Relaxed structures from a DFT study of H on O's site in HfZrO4 (P-1)

They can include metastable forms and reference structures, such as a clean host or a free molecule. Learned potentials proposed many of the starting structures, and made any amorphous part.

A periodic cell (HHf12O47Zr12, charge -2, atomic moments summing to 0.7 μB), relaxed in r2SCAN:
72
Lattice="-6.0065 5.1987 -5.2178 -6.0416 -5.2094 -5.2139 -3.3502 0.0228 10.493" pbc="T T T"
O -8.525 -0.866 -7.012
Zr -10.261 0.24 -6.707
Hf -7.392 -2.397 -6.293
Hf -7.319 2.807 -6.3
O -9.065 1.766 -6.02
O -10.927 -1.236 -5.322
O -6.269 -3.933 -5.095
O -11.389 1.291 -5.076
O -6.243 1.26 -5.122
O -8.124 -1.731 -4.425
O -8.036 3.423 -4.362
Hf -9.822 -2.873 -4.132
Hf -9.807 2.412 -4.108
Zr -12.04 -0.224 -3.689
Zr -6.921 -0.225 -3.696
O -8.693 0.835 -3.454
O -10.49 -1.371 -2.716
O -5.345 -1.381 -2.69
O -5.292 3.833 -2.717
O -5.802 -3.859 -2.477
O -5.896 1.347 -2.505
O -10.973 1.355 -2.46
O -12.775 -0.886 -1.754
O -7.713 -0.9 -1.827
O -2.502 -0.898 -1.757
O -7.61 4.355 -1.769
Zr -14.497 0.228 -1.461
Zr -9.382 0.221 -1.509
Zr -4.333 0.131 -1.38
Hf -6.449 2.818 -1.088
Hf -6.463 -2.328 -1.033
O -8.21 1.772 -0.816
O -3.05 1.756 -0.785
O -8.206 -3.484 -0.723
O -10.043 -1.276 -0.092
O -5.467 1.45 0.127
O -10.502 1.279 0.158
H -4.069 -0.343 0.512
O -7.24 -1.733 0.821
O -7.239 3.515 0.814
O -12.357 -1.74 0.854
Hf -8.925 -2.818 1.12
Hf -8.916 2.388 1.113
Zr -5.918 -0.232 1.403
Zr -0.875 -0.214 1.547
Zr -11.16 -0.219 1.556
O -12.875 0.892 1.847
O -7.754 0.887 1.797
O -7.762 -4.308 1.86
O -2.51 0.965 1.892
O -4.401 -1.382 2.547
O -9.585 -1.348 2.53
O -9.555 3.854 2.543
O -4.89 1.353 2.748
O -10.082 -3.842 2.79
O -10.06 1.367 2.768
O -6.751 -0.91 3.426
Zr -8.435 0.213 3.699
Zr -3.339 0.239 3.747
Hf -5.58 -2.364 4.165
Hf -5.554 2.812 4.157
O -7.293 -3.47 4.479
O -7.271 1.735 4.455
O -9.135 -1.272 5.16
O -4.032 -1.258 5.155
O -9.1 3.942 5.157
O -4.503 1.293 5.386
O -6.347 -1.721 6.075
Hf -8.06 -2.803 6.371
Hf -8.033 2.367 6.374
Zr -5.176 -0.201 6.821
O -6.893 0.878 7.081

A periodic cell (HHf12O47Zr12, atomic moments summing to 0.7 μB), relaxed in r2SCAN:
72
Lattice="-6.0065 5.1987 -5.2178 -6.0416 -5.2094 -5.2139 -3.3502 0.0228 10.493" pbc="T T T"
O -8.518 -0.862 -6.997
Zr -10.254 0.234 -6.713
Hf -7.364 -2.389 -6.289
Hf -7.337 2.82 -6.3
O -9.062 1.754 -5.998
O -10.929 -1.245 -5.303
O -6.265 -3.924 -5.094
O -11.361 1.336 -5.063
O -6.253 1.278 -5.097
O -8.098 -1.728 -4.4
O -8.085 3.474 -4.394
Hf -9.81 -2.809 -4.103
Hf -9.762 2.353 -4.074
Zr -12.048 -0.212 -3.666
Zr -6.894 -0.226 -3.674
O -8.631 0.871 -3.392
O -5.308 -1.373 -2.669
O -10.469 -1.344 -2.69
O -5.305 3.852 -2.708
O -5.836 -3.846 -2.47
O -5.85 1.366 -2.482
O -10.94 1.361 -2.445
O -7.687 -0.904 -1.804
O -2.508 -0.891 -1.793
O -7.623 4.328 -1.77
O -12.768 -0.866 -1.749
Zr -14.5 0.235 -1.46
Zr -9.371 0.22 -1.468
Zr -4.258 0.217 -1.497
Hf -6.449 2.825 -1.057
Hf -6.488 -2.357 -1.048
O -8.196 -3.446 -0.774
O -8.166 1.74 -0.768
O -3.037 1.765 -0.792
O -10.019 -1.273 -0.061
H -4.794 -1.309 -0.061
O -10.497 1.289 0.166
O -5.319 1.31 0.152
O -7.202 3.477 0.838
O -7.157 -1.773 0.852
O -12.348 -1.722 0.865
Hf -8.935 -2.806 1.136
Hf -8.931 2.409 1.121
Zr -6.047 -0.176 1.519
Zr -0.881 -0.208 1.535
Zr -11.154 -0.204 1.575
O -7.769 -4.317 1.838
O -7.759 0.9 1.839
O -2.602 0.897 1.828
O -12.881 0.898 1.862
O -9.559 -1.337 2.548
O -4.458 -1.337 2.457
O -9.555 3.873 2.531
O -10.074 -3.826 2.781
O -10.057 1.381 2.782
O -4.921 1.377 2.765
O -6.754 -0.859 3.465
Zr -3.345 0.241 3.729
Zr -8.475 0.242 3.766
Hf -5.592 -2.365 4.163
Hf -5.559 2.833 4.18
O -7.296 -3.451 4.468
O -7.277 1.758 4.47
O -4.014 -1.266 5.12
O -9.123 -1.256 5.187
O -9.115 3.948 5.162
O -4.467 1.295 5.383
O -6.328 -1.718 6.071
Hf -8.043 -2.801 6.37
Hf -8.034 2.414 6.367
Zr -5.147 -0.2 6.79
O -6.884 0.896 7.084

A periodic cell (HHf12O47Zr12, charge -2, atomic moments summing to 0.7 μB), relaxed in r2SCAN:
72
Lattice="-6.0065 5.1987 -5.2178 -6.0416 -5.2094 -5.2139 -3.3502 0.0228 10.493" pbc="T T T"
O -8.511 -0.794 -6.939
Zr -10.236 0.241 -6.637
Hf -7.321 -2.354 -6.323
Hf -7.345 2.827 -6.307
O -9.063 1.773 -5.942
O -10.95 -1.295 -5.285
O -6.328 -3.892 -5.132
O -6.267 1.273 -5.101
O -11.411 1.325 -5.038
O -8.111 -1.726 -4.397
O -8.078 3.487 -4.372
Hf -9.82 -2.797 -4.119
Hf -9.787 2.398 -4.074
Zr -6.875 -0.255 -3.684
Zr -12.077 -0.197 -3.663
O -8.625 0.877 -3.391
O -5.305 -1.395 -2.692
O -10.471 -1.329 -2.72
O -5.309 3.809 -2.712
O -5.769 -3.879 -2.499
O -5.816 1.337 -2.472
O -10.944 1.379 -2.458
O -7.617 -0.875 -1.761
O -2.485 -0.843 -1.779
O -7.59 4.357 -1.766
O -12.744 -0.814 -1.712
Zr -9.371 0.22 -1.469
Zr -4.225 0.228 -1.507
Zr -14.466 0.277 -1.409
Hf -6.433 -2.376 -1.058
Hf -6.446 2.823 -1.063
O -8.159 -3.441 -0.773
O -8.159 1.749 -0.777
O -3.055 1.793 -0.833
O -10.003 -1.294 -0.148
O -4.881 -1.254 -0.079
O -5.354 1.289 0.138
O -10.484 1.353 0.113
O -7.208 -1.709 0.844
H -13.434 0.389 0.847
O -7.209 3.48 0.843
O -12.333 -1.803 0.882
Hf -8.976 -2.733 1.142
Hf -8.944 2.4 1.124
Zr -0.828 -0.2 1.516
Zr -6.024 -0.188 1.557
Zr -11.509 -0.008 1.599
O -7.795 -4.302 1.83
O -7.751 0.906 1.812
O -2.591 0.903 1.803
O -4.417 -1.322 2.53
O -9.539 3.89 2.54
O -9.549 -1.316 2.56
O -10.088 -3.808 2.767
O -10.069 1.415 2.772
O -4.9 1.393 2.75
O -6.7 -0.768 3.479
Zr -8.516 0.23 3.727
Zr -3.309 0.269 3.728
Hf -5.553 -2.332 4.163
Hf -5.551 2.845 4.186
O -7.353 -3.26 4.317
O -7.304 1.785 4.43
O -3.96 -1.219 5.137
O -9.133 -1.226 5.169
O -9.141 3.921 5.15
O -4.46 1.31 5.363
O -6.265 -1.724 6.071
Hf -8.029 2.391 6.347
Hf -7.913 -2.951 6.368
Zr -5.101 -0.186 6.779
O -6.882 0.853 7.043

A periodic cell (HHf12O47Zr12, charge -3), relaxed in r2SCAN:
72
Lattice="-6.0065 5.1987 -5.2178 -6.0416 -5.2094 -5.2139 -3.3502 0.0228 10.493" pbc="T T T"
O -8.531 -0.813 -6.953
Zr -10.25 0.229 -6.655
Hf -7.325 -2.36 -6.313
Hf -7.351 2.815 -6.278
O -9.067 1.761 -5.934
O -10.954 -1.297 -5.267
O -6.381 -3.886 -5.142
O -6.264 1.274 -5.08
O -11.411 1.315 -5.016
O -8.13 -1.721 -4.389
O -8.074 3.471 -4.357
Hf -9.819 -2.811 -4.111
Hf -9.779 2.388 -4.06
Zr -6.865 -0.274 -3.671
Zr -12.085 -0.203 -3.649
O -8.627 0.865 -3.369
O -5.298 -1.403 -2.668
O -10.475 -1.341 -2.7
O -5.317 3.761 -2.663
O -5.826 1.313 -2.454
O -5.822 -3.867 -2.437
O -10.951 1.362 -2.431
O -2.487 -0.855 -1.766
O -7.622 -0.89 -1.747
O -12.742 -0.808 -1.699
O -7.594 4.346 -1.735
Zr -9.368 0.208 -1.45
Zr -4.231 0.206 -1.499
Zr -14.501 0.276 -1.401
Hf -6.431 -2.388 -1.036
Hf -6.445 2.812 -1.044
O -8.17 -3.446 -0.758
O -8.152 1.732 -0.76
O -3.071 1.783 -0.824
O -9.998 -1.305 -0.128
O -4.878 -1.264 -0.052
O -10.465 1.335 0.138
O -5.362 1.271 0.153
H -13.104 0.528 0.642
O -12.327 -1.804 0.901
O -7.211 -1.723 0.876
O -7.209 3.456 0.872
Hf -8.948 2.386 1.142
Hf -8.984 -2.747 1.153
Zr -0.789 -0.193 1.534
Zr -6.023 -0.202 1.583
Zr -11.537 0.014 1.619
O -7.817 -4.331 1.821
O -7.758 0.888 1.83
O -2.598 0.901 1.818
O -9.53 -1.335 2.581
O -4.428 -1.345 2.551
O -9.545 3.864 2.566
O -10.132 -3.814 2.754
O -10.08 1.396 2.791
O -4.909 1.388 2.763
O -6.686 -0.754 3.517
Zr -3.309 0.255 3.74
Zr -8.516 0.217 3.753
Hf -5.594 -2.37 4.204
Hf -5.56 2.844 4.202
O -7.443 -3.214 4.261
O -7.308 1.79 4.44
O -9.166 -1.211 5.178
O -3.958 -1.235 5.154
O -9.132 3.905 5.169
O -4.469 1.293 5.363
O -6.269 -1.764 6.1
Hf -7.9 -3.056 6.381
Hf -8.027 2.393 6.364
Zr -5.114 -0.208 6.783
O -6.901 0.838 7.044

A periodic cell (HHf12O47Zr12, atomic moments summing to 0.7 μB), relaxed in r2SCAN:
72
Lattice="-6.0065 5.1987 -5.2178 -6.0416 -5.2094 -5.2139 -3.3502 0.0228 10.493" pbc="T T T"
O -8.552 -0.835 -7.064
Zr -10.283 0.196 -6.69
Hf -7.382 -2.392 -6.315
Hf -7.357 2.816 -6.297
O -9.075 1.732 -6.025
O -10.933 -1.265 -5.302
O -6.37 -3.885 -5.152
O -11.395 1.286 -5.071
O -6.261 1.268 -5.106
O -8.136 -1.703 -4.438
O -8.089 3.465 -4.404
Hf -9.831 -2.816 -4.113
Hf -9.81 2.398 -4.114
Zr -12.06 -0.214 -3.657
Zr -6.926 -0.218 -3.693
O -8.655 0.884 -3.399
O -10.472 -1.353 -2.693
O -5.356 -1.347 -2.717
O -5.291 3.836 -2.7
O -5.76 -3.836 -2.483
O -10.96 1.365 -2.451
O -5.836 1.359 -2.482
O -12.783 -0.881 -1.753
O -7.658 -0.884 -1.779
O -2.512 -0.863 -1.788
O -7.605 4.338 -1.777
Zr -9.372 0.227 -1.485
Zr -4.245 0.226 -1.512
Zr -14.517 0.225 -1.441
Hf -6.461 -2.373 -1.06
Hf -6.464 2.818 -1.061
O -8.171 -3.474 -0.764
O -8.182 1.747 -0.77
O -3.077 1.777 -0.822
O -10.031 -1.276 -0.071
O -4.899 -1.27 -0.095
O -5.368 1.286 0.14
O -10.507 1.284 0.164
O -12.376 -1.694 0.847
O -7.227 -1.719 0.825
O -7.211 3.476 0.838
Hf -8.935 -2.823 1.118
Hf -8.931 2.405 1.131
Zr -0.847 -0.203 1.513
Zr -11.117 -0.229 1.558
Zr -6.029 -0.214 1.551
O -7.761 0.888 1.84
O -2.599 0.92 1.819
O -7.764 -4.298 1.867
H -12.813 0.949 1.925
O -9.58 -1.34 2.536
O -4.438 -1.343 2.521
O -9.561 3.864 2.545
O -10.091 -3.828 2.759
O -10.071 1.372 2.774
O -4.931 1.363 2.754
O -6.763 -0.889 3.466
Zr -3.333 0.232 3.719
Zr -8.478 0.242 3.758
Hf -5.581 -2.381 4.191
Hf -5.566 2.827 4.17
O -7.278 -3.498 4.527
O -7.273 1.742 4.468
O -4.012 -1.272 5.14
O -9.127 -1.276 5.169
O -9.117 3.917 5.158
O -4.466 1.291 5.363
O -6.33 -1.761 6.103
Hf -8.099 -2.811 6.337
Hf -8.038 2.406 6.358
Zr -5.146 -0.212 6.78
O -6.872 0.893 7.061

A periodic cell (HHf24O95Zr24, charge +1), relaxed in r2SCAN:
144
Lattice="4.2063 -10.4216 -5.2528 -4.2767 -10.3946 5.2606 -6.9153 -0.0147 -10.4522" pbc="T T T"
Zr -3.615 -10.664 -14.194
O -2.375 -9.068 -13.015
O -4.305 -11.292 -12.264
O -4.315 -6.095 -12.259
Zr -0.941 -10.248 -11.945
Hf -3.167 -12.825 -11.551
Hf -3.137 -7.602 -11.557
O -4.882 -13.888 -11.272
O -4.839 -8.69 -11.274
O -6.72 -16.931 -10.552
O -6.72 -11.706 -10.568
O -1.591 -11.708 -10.582
O -6.701 -6.496 -10.565
O -6.694 -1.296 -10.576
O -2.058 -9.152 -10.361
O -3.909 -12.171 -9.651
O -3.889 -6.954 -9.666
O -3.921 -17.433 -9.597
Hf -5.705 -18.373 -9.393
Hf -5.634 -13.237 -9.368
Hf -5.609 -8.029 -9.37
Hf -0.487 -8.034 -9.393
Hf -5.595 -2.826 -9.371
Zr -2.735 -15.852 -8.935
Zr -7.887 -15.828 -8.917
Zr -7.847 -10.64 -8.929
Zr -2.721 -10.648 -8.938
Zr -7.828 -5.441 -8.923
Zr -2.698 -5.436 -8.948
O -4.472 -14.768 -8.673
O 0.678 -9.551 -8.696
O -4.445 -9.544 -8.659
O -4.418 -4.321 -8.658
O -6.262 -11.769 -7.951
O -1.134 -11.787 -7.97
O -6.244 -6.566 -7.952
O -1.117 -6.578 -7.978
O -6.206 -1.346 -7.961
O -6.299 -16.958 -7.95
O -6.771 -14.252 -7.718
O -1.637 -14.28 -7.736
O -6.751 -9.056 -7.708
O -1.623 -9.066 -7.739
O -6.734 -3.847 -7.718
O 1.692 -11.301 -7.055
O -3.451 -16.489 -7.016
O -8.581 -11.308 -7.029
O -3.435 -11.293 -7.022
O -8.561 -6.116 -6.988
O -3.422 -6.087 -7.029
Zr -0.039 -10.202 -6.767
Zr -5.185 -15.393 -6.742
Zr -5.161 -10.192 -6.746
Zr -5.151 -4.99 -6.744
Hf -2.288 -18.014 -6.321
Hf -7.402 -12.796 -6.307
Hf -2.261 -12.81 -6.32
Hf -7.379 -7.615 -6.288
Hf -2.252 -7.602 -6.323
O -4.021 -19.091 -6.077
O 1.157 -8.685 -6.055
O -9.111 -13.875 -5.994
O -3.986 -13.882 -6.036
O -3.98 -8.67 -6.033
O -3.958 -3.466 -6.037
O -9.07 -8.744 -5.92
O -0.695 -11.697 -5.352
O -0.681 -6.49 -5.353
O -5.848 -16.897 -5.335
O -0.716 -16.903 -5.346
O -5.818 -11.703 -5.328
O -5.833 -6.496 -5.329
O -6.312 -14.334 -5.1
O -1.176 -14.345 -5.12
O -6.297 -9.152 -5.088
O -1.16 -9.136 -5.121
O -6.273 -3.934 -5.1
O -1.149 -3.925 -5.127
O -3.04 -17.373 -4.425
O -3.015 -12.159 -4.42
O 2.113 -12.157 -4.44
O -8.18 -12.069 -4.416
O -3.005 -6.946 -4.423
O 2.135 -6.948 -4.448
O -2.999 -1.73 -4.446
Hf 0.411 -8.024 -4.151
Hf -4.72 -13.25 -4.139
Hf 0.39 -13.234 -4.149
Hf -4.716 -8.02 -4.131
Hf -4.703 -2.829 -4.128
Zr -1.841 -15.848 -3.714
Zr -6.864 -10.68 -3.703
Zr -1.822 -10.638 -3.714
Zr -1.803 -5.431 -3.712
O -3.572 -14.757 -3.429
O 1.568 -14.743 -3.433
H -8.64 -9.539 -3.368
O -3.56 -9.538 -3.424
O 1.599 -9.525 -3.44
O -3.533 -4.33 -3.425
O -0.257 -16.974 -2.724
O -5.368 -11.774 -2.723
O -0.234 -11.766 -2.735
O -5.356 -6.571 -2.712
O -0.218 -6.562 -2.736
O -0.762 -19.466 -2.499
O -5.872 -14.253 -2.479
O -0.745 -14.261 -2.504
O -5.876 -9.066 -2.486
O -0.719 -9.056 -2.503
O -0.711 -3.85 -2.502
O -2.564 -16.493 -1.792
O -7.69 -11.258 -1.823
O -2.545 -11.285 -1.794
O -2.526 -6.085 -1.795
Zr -4.294 -15.391 -1.502
Zr 0.842 -15.388 -1.532
Zr -4.262 -10.176 -1.496
Zr 0.863 -10.186 -1.524
Zr -4.254 -4.986 -1.502
Zr 0.871 -4.979 -1.518
Hf -1.414 -18.011 -1.089
Hf -6.518 -12.797 -1.063
Hf -1.378 -12.798 -1.088
Hf -1.352 -7.59 -1.086
Hf -1.349 -2.393 -1.093
O -3.097 -13.875 -0.795
O -3.069 -8.671 -0.788
O -3.062 -3.468 -0.792
O -4.948 -11.68 -0.104
O -0.311 -19.539 0.117
O -0.286 -14.345 0.11
O -5.397 -9.121 0.133
O -0.254 -9.127 0.113
O -0.247 -3.924 0.118
O -2.134 -12.133 0.804
O -2.109 -6.932 0.812
Hf -3.852 -13.21 1.1
Hf -3.828 -8.007 1.106
Zr -6.072 -10.618 1.54
O -2.683 -14.715 1.823
O -2.648 -9.501 1.833
O -4.486 -11.752 2.514
Zr -3.387 -10.186 3.726

A periodic cell (HHf24O95Zr24, charge -1), relaxed in r2SCAN:
144
Lattice="4.2063 -10.4216 -5.2528 -4.2767 -10.3946 5.2606 -6.9153 -0.0147 -10.4522" pbc="T T T"
Zr -3.495 -10.627 -14.19
O -2.498 -9.049 -12.959
O -4.303 -11.294 -12.253
O -4.325 -6.101 -12.267
Zr -0.948 -10.217 -12.036
Hf -3.163 -12.826 -11.552
Hf -3.13 -7.595 -11.552
O -4.887 -13.892 -11.265
O -4.856 -8.676 -11.262
O -6.735 -16.909 -10.56
O -6.72 -11.699 -10.567
O -1.593 -11.695 -10.581
O -6.705 -6.506 -10.567
O -6.668 -1.345 -10.574
O -2.071 -9.13 -10.353
O -3.92 -17.372 -9.648
O -3.911 -12.166 -9.647
O -3.893 -6.95 -9.648
Hf -5.663 -18.503 -9.373
Hf -5.637 -13.234 -9.366
Hf -5.613 -8.033 -9.368
Hf -0.479 -8.046 -9.386
Hf -5.602 -2.858 -9.369
Zr -2.715 -10.639 -8.954
Zr -7.859 -15.854 -8.924
Zr -2.742 -15.859 -8.944
Zr -7.851 -10.632 -8.917
Zr -7.834 -5.445 -8.924
Zr -2.691 -5.441 -8.942
O -4.467 -14.747 -8.659
O -4.447 -9.545 -8.658
O 0.693 -9.543 -8.662
O -4.425 -4.355 -8.657
O -6.263 -11.771 -7.951
O -1.132 -11.774 -7.968
O -1.113 -6.571 -7.964
O -6.296 -16.977 -7.939
O -6.244 -6.576 -7.947
O -6.232 -1.454 -7.91
O -6.772 -14.262 -7.716
O -1.636 -14.261 -7.731
O -6.749 -9.06 -7.709
O -1.621 -9.064 -7.732
O -6.747 -3.897 -7.709
O -3.458 -16.498 -7.019
O -8.567 -11.291 -6.993
O -3.437 -11.289 -7.025
O 1.689 -11.301 -7.05
O -8.568 -6.103 -7.011
O -3.413 -6.085 -7.016
Zr -0.032 -10.192 -6.754
Zr -5.19 -15.401 -6.745
Zr -5.168 -10.191 -6.738
Zr -5.149 -4.99 -6.739
Hf -2.299 -18.013 -6.303
Hf -7.412 -12.808 -6.299
Hf -2.269 -12.804 -6.317
Hf -7.381 -7.589 -6.288
Hf -2.247 -7.599 -6.313
O 1.138 -8.654 -6.065
O -3.982 -19.106 -5.972
O -9.122 -13.895 -6.013
O -3.994 -13.873 -6.033
O -9.07 -8.692 -5.96
O -3.972 -8.675 -6.026
O -3.962 -3.449 -6.048
O -5.84 -16.891 -5.32
O -0.718 -16.896 -5.345
O -5.844 -11.684 -5.331
O -0.699 -11.692 -5.347
O -5.803 -6.485 -5.332
O -0.689 -6.477 -5.348
O -6.31 -14.339 -5.098
O -1.173 -14.33 -5.115
O -6.303 -9.119 -5.094
O -1.162 -9.133 -5.114
O -6.268 -3.928 -5.096
O -1.156 -3.912 -5.128
O 2.116 -6.929 -4.455
O -3.039 -17.345 -4.406
O -8.161 -12.176 -4.407
O -3.028 -12.143 -4.421
O 2.138 -12.147 -4.44
O -3.005 -6.947 -4.414
O -2.997 -1.718 -4.447
Hf -4.749 -13.217 -4.135
Hf 0.421 -13.214 -4.149
Hf -4.727 -8.02 -4.122
Hf 0.427 -8.035 -4.147
Hf -4.708 -2.806 -4.136
Zr -1.845 -15.825 -3.709
Zr -6.986 -10.616 -3.706
Zr -1.817 -10.634 -3.706
Zr -1.808 -5.425 -3.713
O -3.58 -14.724 -3.427
O 1.561 -14.745 -3.441
O -3.549 -9.532 -3.424
O 1.614 -9.517 -3.44
O -3.539 -4.32 -3.431
H -8.445 -9.16 -3.15
O -0.261 -16.967 -2.734
O -0.233 -11.763 -2.734
O -5.398 -11.748 -2.725
O -5.354 -6.553 -2.713
O -0.229 -6.567 -2.738
O -0.764 -19.46 -2.506
O -0.741 -14.251 -2.495
O -5.883 -14.24 -2.479
O -0.721 -9.058 -2.498
O -5.849 -9.039 -2.475
O -0.715 -3.849 -2.507
O -2.569 -16.457 -1.791
O -2.55 -11.286 -1.794
O -7.701 -11.234 -1.83
O -2.531 -6.079 -1.791
Zr -4.297 -15.377 -1.5
Zr 0.836 -15.396 -1.516
Zr -4.28 -10.176 -1.508
Zr 0.892 -10.185 -1.54
Zr -4.263 -4.978 -1.503
Zr 0.867 -4.99 -1.533
Hf -1.399 -17.992 -1.094
Hf -6.524 -12.768 -1.078
Hf -1.372 -12.789 -1.082
Hf -1.357 -7.597 -1.085
Hf -1.343 -2.383 -1.078
O -3.101 -13.857 -0.792
O -3.073 -8.675 -0.786
O -3.063 -3.462 -0.795
O -4.948 -11.676 -0.101
O -0.409 -19.488 0.062
O -0.294 -14.332 0.119
O -5.396 -9.121 0.139
O -0.264 -9.129 0.118
O -0.259 -3.946 0.11
O -2.133 -12.131 0.819
O -2.114 -6.942 0.811
Hf -3.851 -13.213 1.108
Hf -3.83 -8.019 1.115
Zr -6.061 -10.613 1.555
O -2.684 -14.724 1.811
O -2.647 -9.506 1.849
O -4.482 -11.752 2.526
Zr -3.383 -10.18 3.786

A periodic cell (HHf24O95Zr24, charge -3), relaxed in r2SCAN:
144
Lattice="4.2063 -10.4216 -5.2528 -4.2767 -10.3946 5.2606 -6.9153 -0.0147 -10.4522" pbc="T T T"
Zr -3.516 -10.642 -14.183
O -2.479 -9.101 -12.956
O -4.313 -11.302 -12.253
O -4.304 -6.123 -12.266
Zr -0.918 -10.203 -11.943
Hf -3.1 -7.615 -11.567
Hf -3.157 -12.825 -11.548
O -4.896 -13.869 -11.271
O -4.846 -8.686 -11.269
O -6.777 -16.842 -10.586
O -6.725 -11.689 -10.573
O -6.703 -6.509 -10.572
O -6.681 -1.339 -10.559
O -1.606 -11.734 -10.539
O -2.082 -9.121 -10.308
O -3.891 -6.956 -9.659
O -3.923 -12.16 -9.643
Hf -5.497 -18.678 -9.359
Hf -5.64 -13.239 -9.36
Hf -5.606 -8.038 -9.37
Hf -0.478 -8.039 -9.362
Hf -5.592 -2.844 -9.366
Zr -2.732 -15.869 -8.959
Zr -7.812 -15.888 -8.926
Zr -7.856 -10.634 -8.926
Zr -2.72 -10.649 -8.93
Zr -7.825 -5.439 -8.921
Zr -2.694 -5.443 -8.945
O -4.472 -14.757 -8.67
O 0.69 -9.559 -8.672
O -4.45 -9.549 -8.653
O -4.441 -4.378 -8.671
O -6.272 -11.774 -7.971
O -1.121 -11.777 -7.954
O -6.242 -6.591 -7.955
O -1.109 -6.571 -7.958
O -6.252 -17.007 -7.921
O -6.228 -1.438 -7.903
O -6.766 -14.269 -7.705
O -1.63 -14.258 -7.733
O -6.767 -9.071 -7.724
O -1.607 -9.064 -7.715
O -6.741 -3.883 -7.717
O -3.438 -16.486 -7.018
O -8.539 -11.255 -6.971
O -3.428 -11.291 -7.017
O 1.7 -11.3 -7.039
O -3.412 -6.092 -7.02
O -8.499 -5.993 -6.984
Zr -5.183 -15.405 -6.741
Zr -5.186 -10.206 -6.718
Zr -0.021 -10.194 -6.747
Zr -5.153 -4.991 -6.736
Hf -2.298 -18.016 -6.322
Hf -7.39 -12.794 -6.279
Hf -2.274 -12.811 -6.308
Hf -7.403 -7.607 -6.297
Hf -2.249 -7.601 -6.304
O -9.257 -8.437 -6.232
O 1.154 -8.659 -6.063
O -3.956 -3.45 -6.051
O -4.009 -19.067 -5.967
O -9.122 -13.89 -6.019
O -3.98 -13.886 -6.032
O -3.944 -8.694 -6.03
O -0.723 -16.904 -5.351
O -5.796 -11.736 -5.397
O -5.833 -16.894 -5.307
O -0.696 -11.693 -5.341
O -5.775 -6.473 -5.343
O -0.677 -6.483 -5.349
O -6.312 -14.351 -5.095
O -1.17 -14.338 -5.115
O -6.263 -9.098 -5.144
O -1.152 -9.138 -5.106
O -6.273 -3.934 -5.101
O -1.138 -3.928 -5.122
H -8.999 -9.964 -4.623
O -3.037 -17.349 -4.398
O -8.137 -12.222 -4.374
O 2.127 -12.157 -4.435
O -3.02 -12.149 -4.411
O -8.092 -6.971 -4.399
O -2.999 -6.952 -4.414
O 2.127 -6.944 -4.442
O -2.98 -1.743 -4.419
Hf 0.414 -13.223 -4.153
Hf 0.437 -8.034 -4.151
Hf -4.79 -13.166 -4.12
Hf -4.744 -8.038 -4.14
Hf -4.701 -2.811 -4.135
Zr -1.856 -15.827 -3.7
Zr -1.824 -10.635 -3.698
Zr -7.354 -10.4 -3.671
Zr -1.802 -5.436 -3.714
O 1.553 -14.758 -3.467
O -3.585 -14.714 -3.422
O -3.547 -9.528 -3.423
O 1.604 -9.534 -3.444
O -3.535 -4.338 -3.433
O -0.256 -16.962 -2.745
O -5.319 -11.779 -2.664
O -0.231 -11.767 -2.735
O -5.334 -6.553 -2.718
O -0.226 -6.576 -2.738
O -0.784 -19.461 -2.523
O -5.899 -14.256 -2.48
O -0.741 -14.249 -2.494
O -0.718 -9.059 -2.496
O -5.883 -9.025 -2.496
O -0.704 -3.862 -2.501
O -2.563 -16.471 -1.788
O -2.534 -11.27 -1.775
O -2.522 -6.073 -1.78
O -7.667 -11.215 -1.729
Zr -4.29 -15.374 -1.507
Zr 0.841 -15.397 -1.514
Zr -4.322 -10.205 -1.539
Zr 0.888 -10.186 -1.536
Zr -4.267 -4.985 -1.508
Zr 0.892 -4.997 -1.537
Hf -1.352 -17.999 -1.077
Hf -6.503 -12.754 -1.092
Hf -1.37 -12.792 -1.077
Hf -1.369 -7.607 -1.08
Hf -1.329 -2.388 -1.076
O -3.095 -13.86 -0.789
O -3.092 -8.664 -0.801
O -3.065 -3.458 -0.806
O -4.93 -11.682 -0.066
O -0.397 -19.515 0.081
O -0.29 -14.311 0.128
O -5.414 -9.131 0.12
O -0.261 -9.128 0.112
O -0.253 -3.945 0.107
O -2.116 -12.163 0.837
O -2.102 -6.964 0.837
Hf -3.839 -13.23 1.121
Hf -3.836 -8.032 1.109
Zr -6.044 -10.625 1.559
O -2.669 -14.751 1.808
O -2.689 -9.571 1.782
O -4.477 -11.77 2.544
Zr -3.358 -10.145 3.792
